Relaxed structures from a DFT study of these cases:
- bis(acetylacetonato)dicarbonylruthenium adsorbed on a full inhibitor layer of acetic acid (bound by AcOH + OH* → C2H3O2* + H2O; 3.4 per nm²) on amorphous SiO2 with 4.1 OH per nm²
- the reaction Ru(acac)2(CO)2 → Ru(acac)2(CO)* + CO (Ru(acac)2(CO)2 = bis(acetylacetonato)dicarbonylruthenium) at a full inhibitor layer of acetic acid (bound by AcOH + OH* → C2H3O2* + H2O; 3.4 per nm²) on amorphous SiO2 with 4.1 OH per nm²
- the reaction O-H* + Ru(acac)2(CO)2 → O-Ru(acac)(CO)2* + Hacac (Ru(acac)2(CO)2 = bis(acetylacetonato)dicarbonylruthenium) at a full inhibitor layer of acetic acid (bound by AcOH + OH* → C2H3O2* + H2O; 3.4 per nm²) on amorphous SiO2 with 4.1 OH per nm²
- the reaction [C2H3O2]* + Ru(acac)2(CO)2 → [C2H3O2]Ru(acac)2(CO)* + CO (Ru(acac)2(CO)2 = bis(acetylacetonato)dicarbonylruthenium) at a full inhibitor layer of acetic acid (bound by AcOH + OH* → C2H3O2* + H2O; 3.4 per nm²) on amorphous SiO2 with 4.1 OH per nm²
- bis(acetylacetonato)dicarbonylruthenium adsorbed on a full inhibitor layer of acetic acid (bound by AcOH + OH* → C2H3O2* + H2O; 3.4 per nm²), less one molecule per cell, on amorphous SiO2 with 4.1 OH per nm²
- the reaction O-H* + Ru(acac)2(CO)2 → O-Ru(acac)(CO)2* + Hacac (Ru(acac)2(CO)2 = bis(acetylacetonato)dicarbonylruthenium) at a full inhibitor layer of acetic acid (bound by AcOH + OH* → C2H3O2* + H2O; 3.4 per nm²), less one molecule per cell, on amorphous SiO2 with 4.1 OH per nm²
- the reaction Ru(acac)2(CO)2 → Ru(acac)2(CO)* + CO (Ru(acac)2(CO)2 = bis(acetylacetonato)dicarbonylruthenium) at a full inhibitor layer of acetic acid (bound by AcOH + OH* → C2H3O2* + H2O; 3.4 per nm²), less one molecule per cell, on amorphous SiO2 with 4.1 OH per nm²
- the reaction [C2H3O2]* + Ru(acac)2(CO)2 → [C2H3O2]Ru(acac)2(CO)* + CO (Ru(acac)2(CO)2 = bis(acetylacetonato)dicarbonylruthenium) at a full inhibitor layer of acetic acid (bound by AcOH + OH* → C2H3O2* + H2O; 3.4 per nm²), less one molecule per cell, on amorphous SiO2 with 4.1 OH per nm²

They can include metastable forms and reference structures, such as a clean host or a free molecule. Learned potentials proposed many of the starting structures, and made any amorphous part.

A slab (C10H22O65Si29), relaxed in r2SCAN+rVV10 with the first 34 atoms held:
126
Lattice="12.0481 0 0 -0.1842 12.0409 0 0 0 27.5" pbc="T T F"
H 6.495 8.504 6
H 1.397 2.37 6.221
H 5.891 4.253 6.189
H 11.44 11.547 6.235
O 0.269 11.591 6.618
O 0.771 2.226 6.933
O 8.161 3.645 7.092
H 10.633 4.226 7.212
Si 6.606 3.958 7.436
Si 6.571 8.685 7.449
Si 0.771 0.764 7.654
O 7.192 10.182 7.743
H 2.94 4.14 7.884
Si 9.444 3.98 8.027
O 5.941 2.668 8.148
O 7.549 7.546 8.092
O 5.076 8.57 8.086
O 2.237 0.405 8.21
O 6.488 5.182 8.481
O 9.145 0.083 8.704
O 11.695 0.874 8.784
O 9.067 5.368 8.81
O 3.884 10.753 8.875
O 9.703 2.679 8.951
Si 7.654 6.183 8.968
Si 7.948 10.878 9
Si 3.326 0.06 9.347
Si 10.2 1.178 9.301
Si 4.285 9.267 9.312
O 8.806 9.659 9.647
O 2.968 8.441 9.835
O 6.863 11.426 10.101
O 5.329 9.28 10.562
O 2.308 11.819 10.685
Si 2.998 4.296 9.33
O 3.009 5.892 9.462
O 4.47 1.162 9.659
Si 5.351 2.519 9.655
O 4.365 3.742 9.988
O 1.785 3.601 10.152
O 7.316 6.457 10.524
Si 2.855 7.022 10.573
O 6.533 2.643 10.763
O 10.334 1.1 10.905
Si 9.201 9.478 11.217
O 1.415 6.797 11.285
O 10.684 10.013 11.486
O 11.728 3.27 11.578
O 4.14 7.031 11.579
Si 1.297 3.314 11.675
O 9.012 7.966 11.74
Si 7.106 11.481 11.711
O 9.028 3.173 11.765
Si 10.441 2.362 11.931
Si 4.974 8.401 11.916
Si 7.586 2.454 11.973
Si 7.675 7.078 11.968
Si 2.006 0.293 12.134
O 7.906 0.877 12.057
O 8.187 10.368 12.092
O 1.973 1.927 12.213
O 0.319 11.827 12.34
O 6.408 7.958 12.522
O 1.711 4.579 12.639
Si 1.18 6.119 12.743
O 5.873 11.262 12.744
Si 11.42 10.615 12.792
O 3.981 9.242 12.872
O 7.972 5.937 13.058
O 11.705 6.133 13.317
O 0.255 9.369 13.324
O 2.745 11.609 13.258
O 10.706 1.807 13.415
O 7.005 2.827 13.445
O 1.931 7.18 13.737
O 10.375 11.259 13.865
H 5.23 6.287 14.031
Si 3.351 10.271 13.957
H 5.652 4.597 14.214
Si 1.135 8.482 14.353
Si 5.901 11.352 14.384
Si 10.19 0.686 14.454
Si 8.546 5.673 14.546
O 9.174 4.197 14.555
C 5.24 5.458 14.74
O 8.654 1.063 14.753
Si 7.288 1.922 14.777
O 6.089 0.845 14.854
Si 11.299 6.498 14.862
O 9.714 6.75 14.924
O 2.27 9.494 14.89
O 7.198 10.539 14.928
O 4.539 10.709 14.945
H 4.225 5.257 15.07
H 9.591 3.772 15.33
O 0.057 7.825 15.378
O 7.419 5.961 15.691
O 11.805 5.232 15.77
O 11.051 0.835 15.858
C 6.081 5.832 15.918
O 7.163 2.919 16.082
C 7.743 10.411 16.189
O 8.906 10.639 16.355
O 10.183 2.765 16.617
C 10.839 1.758 16.808
H 6.371 8.962 16.933
O 5.659 6.058 17.018
C 11.909 5.063 17.126
C 6.784 9.93 17.226
C 7.299 2.399 17.342
H 5.95 10.629 17.311
O 7.425 1.216 17.525
O 0.636 4.265 17.564
H 9.956 5.789 17.604
H 11.238 6.975 17.797
H 0.487 1.206 17.945
C 10.987 5.92 17.938
C 11.474 1.399 18.103
H 7.291 9.847 18.182
H 6.432 4.118 18.262
H 8.181 4.078 18.25
C 7.291 3.46 18.386
H 11.02 0.472 18.459
H 11.345 2.2 18.822
H 11.076 5.663 18.989
H 7.302 3.006 19.372

A slab (C10H22O65Si29), relaxed in r2SCAN+rVV10 with the first 34 atoms held:
126
Lattice="12.0481 0 0 -0.1842 12.0409 0 0 0 27.5" pbc="T T F"
H 6.495 8.504 6
H 1.397 2.37 6.221
H 5.891 4.253 6.189
H 11.44 11.547 6.235
O 0.269 11.591 6.618
O 0.771 2.226 6.933
O 8.161 3.645 7.092
H 10.633 4.226 7.212
Si 6.606 3.958 7.436
Si 6.571 8.685 7.449
Si 0.771 0.764 7.654
O 7.192 10.182 7.743
H 2.94 4.14 7.884
Si 9.444 3.98 8.027
O 5.941 2.668 8.148
O 7.549 7.546 8.092
O 5.076 8.57 8.086
O 2.237 0.405 8.21
O 6.488 5.182 8.481
O 9.145 0.083 8.704
O 11.695 0.874 8.784
O 9.067 5.368 8.81
O 3.884 10.753 8.875
O 9.703 2.679 8.951
Si 7.654 6.183 8.968
Si 7.948 10.878 9
Si 3.326 0.06 9.347
Si 10.2 1.178 9.301
Si 4.285 9.267 9.312
O 8.806 9.659 9.647
O 2.968 8.441 9.835
O 6.863 11.426 10.101
O 5.329 9.28 10.562
O 2.308 11.819 10.685
Si 3.002 4.29 9.326
O 2.993 5.887 9.449
O 4.467 1.166 9.66
Si 5.353 2.52 9.656
O 4.372 3.749 9.988
O 1.796 3.575 10.143
O 7.343 6.433 10.537
Si 2.844 7.017 10.56
O 6.538 2.64 10.761
O 10.35 1.107 10.905
Si 9.188 9.477 11.223
O 1.404 6.791 11.272
O 10.667 10.025 11.504
O 11.739 3.287 11.575
O 4.127 7.016 11.565
Si 1.31 3.306 11.669
O 9.023 7.962 11.727
Si 7.099 11.489 11.709
O 9.037 3.174 11.763
Si 10.455 2.375 11.923
Si 4.974 8.377 11.9
O 7.927 0.877 12.046
Si 7.594 2.454 11.968
Si 7.697 7.067 11.986
Si 2.006 0.279 12.138
O 8.161 10.36 12.094
O 1.961 1.912 12.219
O 0.329 11.795 12.373
O 6.398 7.918 12.495
O 1.75 4.571 12.618
Si 1.204 6.106 12.732
O 5.851 11.316 12.734
Si 11.409 10.596 12.816
O 3.999 9.227 12.87
O 8.027 5.951 13.097
O 11.742 6.092 13.337
O 2.764 11.6 13.252
O 10.745 1.813 13.406
O 7.007 2.826 13.437
O 0.218 9.337 13.361
O 1.955 7.18 13.71
Si 3.365 10.258 13.945
O 10.366 11.252 13.896
H 5.68 4.675 14.144
H 5.297 6.386 14.105
Si 10.204 0.706 14.435
Si 1.148 8.459 14.355
Si 5.895 11.382 14.377
O 9.188 4.124 14.511
Si 8.599 5.625 14.573
O 8.668 1.066 14.731
C 5.288 5.499 14.741
O 7.972 8.546 14.685
Si 7.305 1.935 14.775
O 6.101 0.863 14.865
Si 11.395 6.412 14.905
O 2.279 9.486 14.876
O 4.554 10.696 14.939
O 7.187 10.609 14.97
H 4.268 5.297 15.057
O 9.817 6.593 15.054
H 9.656 3.729 15.273
O 0.116 7.771 15.407
C 7.425 9.332 15.402
O 7.478 5.811 15.747
O -0.044 5.155 15.764
O 11.014 0.789 15.881
C 6.136 5.766 15.943
O 7.176 2.906 16.095
O 10.298 2.802 16.579
C 10.857 1.748 16.808
H 5.887 9.1 16.831
C 6.981 9.098 16.806
O 5.706 5.973 17.046
C 0.064 4.948 17.111
H 7.342 8.14 17.166
C 7.379 2.411 17.355
H 7.313 9.921 17.44
O 7.718 1.271 17.543
O 0.852 4.149 17.527
H 10.139 5.504 17.676
H 11.304 6.821 17.77
C 11.166 5.752 17.952
H 0.143 0.639 18.059
C 11.389 1.367 18.145
H 7.649 4.362 18.159
C 7.124 3.439 18.4
H 6.063 3.694 18.398
H 10.561 0.91 18.695
H 11.721 2.257 18.672
H 11.332 5.533 19.002
H 7.417 3.056 19.373

A slab (C22H36O71RuSi29), relaxed in r2SCAN+rVV10 with the first 34 atoms held:
159
Lattice="12.0481 0 0 -0.1842 12.0409 0 0 0 32.5" pbc="T T F"
H 6.495 8.504 6
H 1.397 2.37 6.221
H 5.891 4.253 6.189
H 11.44 11.547 6.236
O 0.269 11.591 6.618
O 0.771 2.226 6.933
O 8.161 3.645 7.092
H 10.633 4.226 7.212
Si 6.606 3.958 7.436
Si 6.571 8.685 7.449
Si 0.771 0.764 7.654
O 7.192 10.182 7.744
H 2.94 4.14 7.884
Si 9.444 3.98 8.027
O 5.941 2.668 8.148
O 7.549 7.546 8.092
O 5.076 8.57 8.086
O 2.237 0.405 8.21
O 6.488 5.182 8.481
O 9.145 0.083 8.704
O 11.695 0.874 8.784
O 9.067 5.368 8.81
O 3.884 10.753 8.875
O 9.703 2.679 8.951
Si 7.654 6.183 8.968
Si 7.948 10.878 9.001
Si 3.326 0.06 9.347
Si 10.2 1.178 9.301
Si 4.285 9.267 9.312
O 8.806 9.659 9.647
O 2.968 8.441 9.835
O 6.863 11.426 10.101
O 5.329 9.28 10.562
O 2.308 11.819 10.685
Si 2.99 4.296 9.334
O 2.963 5.891 9.475
O 4.467 1.168 9.66
Si 5.35 2.524 9.653
O 4.367 3.753 9.985
O 1.789 3.587 10.163
O 7.302 6.466 10.516
Si 2.841 7.026 10.587
O 6.549 2.655 10.74
O 10.343 1.106 10.906
Si 9.208 9.485 11.223
O 1.42 6.808 11.346
O 11.744 3.273 11.608
O 4.147 7.019 11.566
O 10.697 9.976 11.553
Si 1.314 3.309 11.692
O 9.003 7.971 11.736
Si 7.115 11.498 11.699
O 9.045 3.174 11.785
Si 10.457 2.356 11.948
Si 4.964 8.397 11.914
O 7.914 0.892 12.044
Si 7.59 2.469 11.961
Si 7.667 7.085 11.955
Si 1.996 0.277 12.136
O 8.196 10.387 12.088
O 1.983 1.913 12.218
O 0.304 11.826 12.35
O 6.402 7.958 12.523
O 1.754 4.573 12.655
O 5.855 11.29 12.693
Si 1.21 6.111 12.804
O 3.938 9.209 12.866
Si 11.422 10.619 12.852
O 7.978 5.922 13.02
O 2.728 11.563 13.242
O 10.74 1.787 13.425
O 6.961 2.851 13.409
O 11.753 6.042 13.424
O 0.3 9.416 13.428
H 5.465 6.069 13.712
O 1.934 7.198 13.793
O 10.355 11.261 13.909
Si 3.348 10.255 13.96
Si 5.918 11.36 14.33
H 5.453 4.458 14.386
Si 10.163 0.702 14.477
O 9.178 4.189 14.547
Si 8.543 5.658 14.508
Si 1.14 8.481 14.451
C 5.218 5.5 14.606
O 8.636 1.155 14.702
O 6.092 0.84 14.837
H 1.08 1.993 14.803
Si 7.249 1.963 14.754
H 4.161 5.616 14.828
O 7.201 10.502 14.814
Si 11.28 6.471 14.931
O 9.694 6.757 14.892
O 4.581 10.679 14.88
O 2.327 9.468 15.006
H 2.74 2.502 15.085
H 9.597 3.757 15.323
O 0.038 7.799 15.425
C 1.781 2.308 15.577
O 7.385 5.937 15.625
C 6.028 5.973 15.768
O 10.933 0.837 15.925
O 7.022 2.987 16.021
H 1.422 3.226 16.038
O 11.673 5.262 15.964
O 2.088 0.039 16.09
C 7.748 10.323 16.068
H 7.69 8.255 16.436
O 8.652 11.018 16.428
C 1.958 1.205 16.578
O 10.121 2.796 16.647
H 6.12 9.027 16.609
O 5.579 6.375 16.805
C 7.184 9.154 16.798
C 10.567 1.689 16.892
C 2.757 5.569 16.991
H 10.007 8.925 17.139
C 7.111 2.553 17.32
C 11.49 5.11 17.314
O 0.346 10.044 17.274
Ru 2.366 10.493 17.274
C 4.11 10.998 17.417
H 9.383 5.094 17.476
H 10.075 6.711 17.549
O 7.531 1.461 17.589
O 5.194 11.35 17.625
O 3.23 4.813 17.68
C 1.968 1.523 17.946
C 10.221 5.679 17.861
H 7.371 9.256 17.863
O 0.254 4.505 17.955
H 7.017 4.562 18.05
C 10.378 9.215 18.125
C 11.874 9.212 18.094
H 1.808 2.563 18.188
H 5.534 3.653 18.19
H 11.413 0.312 18.283
C 10.708 1.139 18.264
C 6.619 3.575 18.285
H 10.01 10.227 18.283
O 2.772 8.817 18.373
H 9.713 0.771 18.534
H 10.234 5.612 18.945
C 0.509 8.315 18.914
H 9.972 8.551 18.885
C 2.026 0.642 19.028
H 10.989 1.932 18.955
C 1.9 8.141 18.996
O 2.026 11.415 18.999
H 6.875 3.274 19.297
H -0.092 7.677 19.55
H 3.47 6.862 19.674
H 1.833 6.183 19.901
C 2.438 7.091 19.928
C 1.829 1.178 20.417
H 1.697 2.258 20.419
H 0.951 0.706 20.863
H 2.411 7.482 20.949
H 2.686 0.909 21.038

A slab (C21H36O70RuSi29), relaxed in r2SCAN+rVV10 with the first 34 atoms held:
157
Lattice="12.0481 0 0 -0.1842 12.0409 0 0 0 32.5" pbc="T T F"
H 6.495 8.504 6
H 1.397 2.37 6.221
H 5.891 4.253 6.189
H 11.44 11.547 6.236
O 0.269 11.591 6.618
O 0.771 2.226 6.933
O 8.161 3.645 7.092
H 10.633 4.226 7.212
Si 6.606 3.958 7.436
Si 6.571 8.685 7.449
Si 0.771 0.764 7.654
O 7.192 10.182 7.744
H 2.94 4.14 7.884
Si 9.444 3.98 8.027
O 5.941 2.668 8.148
O 7.549 7.546 8.092
O 5.076 8.57 8.086
O 2.237 0.405 8.21
O 6.488 5.182 8.481
O 9.145 0.083 8.704
O 11.695 0.874 8.784
O 9.067 5.368 8.81
O 3.884 10.753 8.875
O 9.703 2.679 8.951
Si 7.654 6.183 8.968
Si 7.948 10.878 9.001
Si 3.326 0.06 9.347
Si 10.2 1.178 9.301
Si 4.285 9.267 9.312
O 8.806 9.659 9.647
O 2.968 8.441 9.835
O 6.863 11.426 10.101
O 5.329 9.28 10.562
O 2.308 11.819 10.685
Si 2.989 4.296 9.334
O 2.959 5.891 9.472
O 4.466 1.169 9.66
Si 5.349 2.525 9.655
O 4.365 3.753 9.984
O 1.787 3.591 10.165
O 7.305 6.46 10.521
Si 2.842 7.026 10.584
O 6.542 2.655 10.751
O 10.339 1.105 10.905
Si 9.206 9.476 11.222
O 1.421 6.818 11.344
O 10.699 9.967 11.533
O 11.736 3.273 11.602
O 4.147 7.015 11.564
Si 1.305 3.314 11.692
O 8.993 7.967 11.745
Si 7.117 11.493 11.698
O 9.039 3.172 11.788
Si 10.452 2.355 11.947
Si 4.96 8.395 11.91
O 7.912 0.888 12.048
Si 7.586 2.464 11.969
Si 7.657 7.077 11.967
Si 1.995 0.285 12.133
O 8.202 10.387 12.087
O 1.978 1.921 12.221
O 0.302 11.832 12.331
O 6.393 7.957 12.528
O 1.731 4.58 12.658
O 5.859 11.277 12.69
Si 1.196 6.122 12.798
O 3.92 9.207 12.85
Si 11.427 10.617 12.825
O 7.96 5.923 13.045
O 2.727 11.576 13.243
O 10.739 1.786 13.423
O 6.97 2.839 13.425
O 11.726 6.084 13.391
O 0.318 9.419 13.388
O 1.926 7.192 13.803
Si 3.346 10.259 13.946
O 10.362 11.25 13.887
H 5.661 4.67 14.076
H 5.099 6.335 14.056
Si 5.928 11.34 14.328
Si 1.134 8.493 14.433
Si 10.175 0.686 14.468
Si 8.529 5.654 14.533
O 9.167 4.184 14.561
O 8.647 1.13 14.708
C 5.201 5.447 14.684
O 6.103 0.819 14.837
Si 7.261 1.941 14.764
O 7.208 10.479 14.808
Si 11.274 6.491 14.911
O 9.683 6.75 14.916
O 4.586 10.658 14.864
H 1.076 2.215 14.976
H 2.819 2.425 15.022
H 4.212 5.145 15.02
O 2.318 9.483 14.992
H 9.613 3.76 15.324
O 0.015 7.833 15.401
C 1.919 2.401 15.645
O 7.381 5.925 15.663
O 10.963 0.809 15.907
O 11.737 5.28 15.907
C 6.035 5.8 15.872
C 7.774 10.263 16.047
O 2.08 0.108 16.117
O 7.04 2.94 16.054
H 1.782 3.361 16.138
O 8.723 10.905 16.387
H 7.671 8.204 16.458
C 2.044 1.272 16.626
O 10.205 2.788 16.633
H 6.108 9.009 16.589
C 7.171 9.119 16.79
C 10.639 1.676 16.874
O 5.604 6.021 16.969
Ru 2.38 10.519 17.237
C 7.166 2.452 17.334
C 11.634 5.12 17.267
H 9.994 8.917 17.3
O 0.363 10.048 17.302
C 4.121 11.028 17.367
O 7.631 1.366 17.545
H 9.522 5.053 17.459
H 10.199 6.67 17.629
O 5.206 11.373 17.582
O 0.469 4.575 17.866
C 10.359 5.619 17.869
H 7.344 9.241 17.856
C 2.107 1.556 18.001
C -0.108 9.166 18.099
H 11.534 0.313 18.247
C 10.817 1.13 18.244
H 5.584 3.532 18.229
H 7.093 4.4 18.208
O 2.841 8.76 18.159
H 2.008 2.598 18.272
C 10.451 9.188 18.255
C 6.662 3.41 18.356
H 9.834 0.742 18.532
H 10.11 10.202 18.458
H 3.322 6.311 18.649
C 2.007 7.979 18.711
C 0.62 8.18 18.77
H 11.097 1.926 18.931
H 10.39 5.486 18.947
H 10.103 8.514 19.036
O 2.079 11.409 18.991
C 2.134 0.641 19.057
H 6.879 3.027 19.348
C 2.616 6.763 19.348
H 0.055 7.478 19.368
H 1.866 6.031 19.638
H 3.187 7.071 20.228
C 1.984 1.145 20.465
H 1.833 2.222 20.496
H 1.138 0.644 20.938
H 2.873 0.883 21.042

A slab (C22H36O71RuSi29), relaxed in r2SCAN+rVV10 with the first 34 atoms held:
159
Lattice="12.0481 0 0 -0.1842 12.0409 0 0 0 32.5" pbc="T T F"
H 6.495 8.504 6
H 1.397 2.37 6.221
H 5.891 4.253 6.189
H 11.44 11.547 6.236
O 0.269 11.591 6.618
O 0.771 2.226 6.933
O 8.161 3.645 7.092
H 10.633 4.226 7.212
Si 6.606 3.958 7.436
Si 6.571 8.685 7.449
Si 0.771 0.764 7.654
O 7.192 10.182 7.744
H 2.94 4.14 7.884
Si 9.444 3.98 8.027
O 5.941 2.668 8.148
O 7.549 7.546 8.092
O 5.076 8.57 8.086
O 2.237 0.405 8.21
O 6.488 5.182 8.481
O 9.145 0.083 8.704
O 11.695 0.874 8.784
O 9.067 5.368 8.81
O 3.884 10.753 8.875
O 9.703 2.679 8.951
Si 7.654 6.183 8.968
Si 7.948 10.878 9.001
Si 3.326 0.06 9.347
Si 10.2 1.178 9.301
Si 4.285 9.267 9.312
O 8.806 9.659 9.647
O 2.968 8.441 9.835
O 6.863 11.426 10.101
O 5.329 9.28 10.562
O 2.308 11.819 10.685
Si 2.993 4.293 9.327
O 2.954 5.889 9.456
O 4.465 1.171 9.662
Si 5.35 2.526 9.655
O 4.369 3.758 9.984
O 1.794 3.572 10.148
O 7.329 6.441 10.53
Si 2.835 7.02 10.57
O 6.539 2.659 10.757
O 10.361 1.116 10.906
Si 9.205 9.479 11.223
O 1.413 6.801 11.326
O 10.691 9.995 11.537
O 11.753 3.297 11.604
O 4.132 7.005 11.556
Si 1.326 3.309 11.68
O 9.016 7.963 11.715
Si 7.113 11.491 11.703
O 9.047 3.176 11.766
Si 10.467 2.378 11.933
Si 4.964 8.374 11.9
O 7.921 0.888 12.031
Si 7.598 2.464 11.961
Si 7.688 7.075 11.975
Si 2.009 0.273 12.139
O 8.192 10.381 12.09
O 1.974 1.907 12.215
O 0.333 11.793 12.383
O 6.388 7.919 12.497
O 1.798 4.569 12.631
O 5.869 11.29 12.721
Si 1.246 6.104 12.786
Si 11.423 10.594 12.848
O 3.957 9.192 12.873
O 8.028 5.939 13.062
O 2.783 11.574 13.218
O 10.759 1.81 13.414
O 7.006 2.834 13.431
O 11.806 6.013 13.434
O 0.253 9.354 13.414
O 1.972 7.205 13.762
H 5.814 4.787 13.921
Si 3.369 10.257 13.944
O 10.374 11.256 13.913
H 5.12 6.371 14.254
Si 10.201 0.707 14.442
Si 1.147 8.468 14.426
Si 5.92 11.363 14.364
O 9.222 4.138 14.484
Si 8.614 5.629 14.533
O 8.004 8.544 14.584
O 8.652 1.057 14.685
C 5.319 5.385 14.683
O 6.091 0.849 14.834
Si 7.293 1.923 14.757
H 2.982 2.373 14.75
H 1.233 2.47 14.917
O 4.588 10.656 14.9
H 4.37 4.934 14.964
Si 11.387 6.393 14.968
O 9.808 6.628 15.008
O 2.298 9.507 14.966
O 7.201 10.581 14.97
H 9.647 3.727 15.267
C 7.365 9.259 15.302
C 2.174 2.498 15.475
O 0.122 7.746 15.452
O 7.485 5.792 15.707
O 2.191 0.197 15.944
O 10.928 0.83 15.921
C 6.163 5.572 15.904
H 2.247 3.463 15.97
O 11.883 5.179 15.953
O 7.163 2.869 16.097
H 9.764 9.2 16.298
H 5.663 8.71 16.428
C 2.195 1.363 16.456
O 10.176 2.827 16.608
C 3.372 7.048 16.649
C 6.734 8.871 16.593
O 0.09 10.365 16.774
C 10.631 1.729 16.868
O 5.734 5.603 17.027
O 2.675 6.226 16.984
H 7.17 7.946 16.958
H 9.592 10.8 17.009
Ru 2.122 10.586 17.125
C 9.908 9.777 17.217
C 7.339 2.296 17.332
C 11.725 5.016 17.304
H 6.816 9.678 17.318
O 7.694 1.151 17.448
H 9.622 5.339 17.448
C 3.879 10.893 17.491
C 11.365 9.723 17.561
H 10.598 6.782 17.724
C 2.186 1.659 17.828
O 4.948 11.176 17.834
O 0.459 4.342 17.912
C 10.542 5.706 17.905
H 9.286 9.351 18.002
H 2.193 2.708 18.081
H 11.538 0.4 18.278
C 10.859 1.248 18.256
H 7.544 4.189 18.282
O 2.079 8.91 18.306
C 7.041 3.236 18.444
H 5.973 3.461 18.444
H 9.881 0.933 18.632
C 11.769 8.933 18.64
O 1.706 11.538 18.821
C 1.984 0.774 18.886
H 11.221 2.071 18.868
C 1.033 8.508 18.901
H 10.525 5.518 18.976
H 10.988 8.507 19.254
H 7.331 2.784 19.388
H 1.37 6.463 19.402
C 1.257 7.422 19.916
C 1.817 1.315 20.276
H 1.701 2.397 20.276
H 2.181 7.614 20.46
H 0.423 7.341 20.611
H 0.952 0.847 20.748
H 2.692 1.046 20.873

A slab (C10H22O65Si29), relaxed in r2SCAN+rVV10 with the first 34 atoms held:
126
Lattice="12.0481 0 0 -0.1842 12.0409 0 0 0 27.5" pbc="T T F"
H 6.495 8.504 6
H 1.397 2.37 6.221
H 5.891 4.253 6.189
H 11.44 11.547 6.235
O 0.269 11.591 6.618
O 0.771 2.226 6.933
O 8.161 3.645 7.092
H 10.633 4.226 7.212
Si 6.606 3.958 7.436
Si 6.571 8.685 7.449
Si 0.771 0.764 7.654
O 7.192 10.182 7.743
H 2.94 4.14 7.884
Si 9.444 3.98 8.027
O 5.941 2.668 8.148
O 7.549 7.546 8.092
O 5.076 8.57 8.086
O 2.237 0.405 8.21
O 6.488 5.182 8.481
O 9.145 0.083 8.704
O 11.695 0.874 8.784
O 9.067 5.368 8.81
O 3.884 10.753 8.875
O 9.703 2.679 8.951
Si 7.654 6.183 8.968
Si 7.948 10.878 9
Si 3.326 0.06 9.347
Si 10.2 1.178 9.301
Si 4.285 9.267 9.312
O 8.806 9.659 9.647
O 2.968 8.441 9.835
O 6.863 11.426 10.101
O 5.329 9.28 10.562
O 2.308 11.819 10.685
Si 3.007 4.3 9.328
O 3.009 5.894 9.477
O 4.471 1.164 9.661
Si 5.355 2.518 9.659
O 4.375 3.747 9.988
O 1.794 3.583 10.13
O 7.305 6.462 10.518
Si 2.845 7.026 10.588
O 6.532 2.636 10.78
O 10.341 1.102 10.904
Si 9.199 9.473 11.214
O 1.412 6.787 11.308
O 10.687 10.001 11.472
O 11.739 3.289 11.559
O 4.131 7.046 11.594
O 9.044 3.182 11.739
Si 1.31 3.322 11.658
O 9.007 7.962 11.738
Si 7.111 11.484 11.714
Si 10.458 2.378 11.91
Si 4.972 8.411 11.924
Si 7.607 2.458 11.973
Si 7.665 7.079 11.961
Si 1.996 0.299 12.125
O 7.92 0.877 12.075
O 8.194 10.371 12.092
O 1.965 1.929 12.205
O 0.307 11.832 12.332
O 6.408 7.961 12.524
O 1.752 4.575 12.612
Si 1.22 6.109 12.786
Si 11.419 10.609 12.774
O 5.884 11.267 12.752
O 3.999 9.265 12.892
O 7.961 5.917 13.033
O 0.255 9.375 13.321
O 2.73 11.623 13.253
O 10.724 1.827 13.395
O 11.752 6.086 13.385
O 7.099 2.848 13.469
O 1.964 7.232 13.712
O 10.361 11.244 13.849
Si 3.352 10.3 13.961
H 5.59 4.743 14.074
H 5.174 6.435 14.266
Si 1.151 8.497 14.346
Si 10.28 0.697 14.443
Si 5.906 11.365 14.395
Si 8.554 5.692 14.517
O 9.244 4.237 14.577
O 6.178 0.865 14.819
O 8.758 1.057 14.849
Si 7.388 1.92 14.783
C 5.208 5.476 14.787
O 9.69 6.821 14.844
Si 11.273 6.536 14.883
O 2.264 9.53 14.897
O 7.131 10.416 14.944
O 4.516 10.785 14.953
H 4.209 5.203 15.118
O 0.073 7.84 15.376
H 9.467 3.892 15.47
O 1.575 4.964 15.496
O 11.325 0.904 15.72
O 7.426 5.899 15.676
O 11.484 5.357 16.028
C 6.121 5.592 15.963
H 9.032 9.072 15.987
O 7.22 2.818 16.143
C 0.636 4.762 16.227
C 7.366 10.349 16.301
H 7.573 8.266 16.542
C 8.184 9.163 16.662
C 11.251 0.039 16.763
O 10.133 11.328 16.888
O 9.246 3.159 17.039
O 5.796 5.484 17.111
O 6.9 11.164 17.053
H 1.097 11.874 17.111
C 8.059 2.962 17.194
H 11.841 3.169 17.323
C 0.625 3.868 17.417
H 1.576 3.351 17.501
C 0.385 0.113 17.67
H 8.519 9.248 17.691
H 0.534 1.132 18.021
H 0.437 4.465 18.311
C 7.355 2.877 18.498
H 6.559 3.624 18.506
H 0.062 11.479 18.509
H 6.89 1.893 18.579
H 8.05 3.044 19.315
